Relaxed crystal structures

Al4GeSiTe2 (I-42m), relaxed in HSE06+D3:
{"group": "I-42m", "cell": {"a": 5.885, "c": 11.784}, "sites": [["Al", "8i", 0.2515, 0.2515, 0.1049], ["Ge", "2a", 0, 0, 0], ["Te", "4d", 0, 0.5, 0.25], ["Si", "2b", 0, 0, 0.5]]}

GeSi7 (I-42m), relaxed in HSE06+D3:
{"group": "I-42m", "cell": {"a": 5.414, "c": 10.829}, "sites": [["Si", "8i", 0.2535, 0.2535, 0.1263], ["Ge", "2a", 0, 0, 0], ["Si", "4d", 0, 0.5, 0.25], ["Si", "2b", 0, 0, 0.5]]}

Li2BaGeTe4 (I-42m), relaxed in HSE06+D3:
{"group": "I-42m", "cell": {"a": 7.45, "c": 8.561}, "sites": [["Te", "8i", 0.2004, 0.2004, 0.1688], ["Ge", "2a", 0, 0, 0], ["Li", "4d", 0, 0.5, 0.25], ["Ba", "2b", 0, 0, 0.5]]}

BaAg2GeS4 (I-42m), relaxed in r2SCANh:
{"group": "I-42m", "cell": {"a": 6.827, "c": 8.135}, "sites": [["S", "8i", 0.1885, 0.1885, 0.1545], ["Ge", "2a", 0, 0, 0], ["Ag", "4d", 0, 0.5, 0.25], ["Ba", "2b", 0, 0, 0.5]]}

SrAg2GeS4 (I-42m), relaxed in HSE06+D3:
{"group": "I-42m", "cell": {"a": 6.788, "c": 7.449}, "sites": [["S", "8i", 0.1905, 0.1905, 0.164], ["Ge", "2a", 0, 0, 0], ["Ag", "4d", 0, 0.5, 0.25], ["Sr", "2b", 0, 0, 0.5]]}

SrCu2GeS4 (I-42m), relaxed in HSE06+D3:
{"group": "I-42m", "cell": {"a": 6.292, "c": 7.852}, "sites": [["S", "8i", 0.2007, 0.2007, 0.1621], ["Ge", "2a", 0, 0, 0], ["Cu", "4d", 0, 0.5, 0.25], ["Sr", "2b", 0, 0, 0.5]]}

CaCu2GeS4 (I-42m), relaxed in r2SCANh:
{"group": "I-42m", "cell": {"a": 5.901, "c": 9.387}, "sites": [["S", "8i", 0.2128, 0.2128, 0.141], ["Ge", "2a", 0, 0, 0], ["Cu", "4d", 0, 0.5, 0.25], ["Ca", "2b", 0, 0, 0.5]]}

SrAg2GeS4 (I222), relaxed in HSE06+D3:
{"group": "I222", "cell": {"a": 6.797, "b": 6.777, "c": 7.449}, "sites": [["S", "8k", 0.1908, 0.1899, 0.1644], ["Ge", "2a", 0, 0, 0], ["Ag", "4j", 0, 0.5, 0.2255], ["Sr", "2c", 0, 0, 0.5]]}

SrCu2GeSe4 (I-42m), relaxed in r2SCANh:
{"group": "I-42m", "cell": {"a": 6.62, "c": 8.606}, "sites": [["Se", "8i", 0.2031, 0.2031, 0.1606], ["Ge", "2a", 0, 0, 0], ["Cu", "4d", 0, 0.5, 0.25], ["Sr", "2b", 0, 0, 0.5]]}

SrAg2GeS4 (Ama2), relaxed in HSE06+D3:
{"group": "Ama2", "cell": {"a": 10.213, "b": 9.894, "c": 6.719}, "sites": [["Sr", "4a", 0, 0, 0], ["Ag", "8c", 0.1082, 0.1155, 0.4794], ["Ge", "4b", 0.25, 0.2821, 0.9892], ["S", "4b", 0.25, 0.9495, 0.2744], ["S", "4b", 0.25, 0.0926, 0.819], ["S", "8c", 0.0742, 0.2844, 0.18]]}

SrAg2GeS4 (P3221), relaxed in HSE06+D3:
{"group": "P3_221", "cell": {"a": 6.343, "c": 15.573}, "sites": [["Sr", "3a", 0.4456, 0, "2/3"], ["Ag", "6c", 0.0722, 0.3375, 0.576], ["Ge", "3b", 0.3082, 0, "1/6"], ["S", "6c", -0.0002, 0.5068, 0.9483], ["S", "6c", 0.0526, 0.7197, 0.5023]]}

Be2GeSiP4 (I-42m), relaxed in HSE06+D3:
{"group": "I-42m", "cell": {"a": 5.08, "c": 10.141}, "sites": [["P", "8i", 0.256, 0.256, 0.1367], ["Ge", "2a", 0, 0, 0], ["Be", "4d", 0, 0.5, 0.25], ["Si", "2b", 0, 0, 0.5]]}
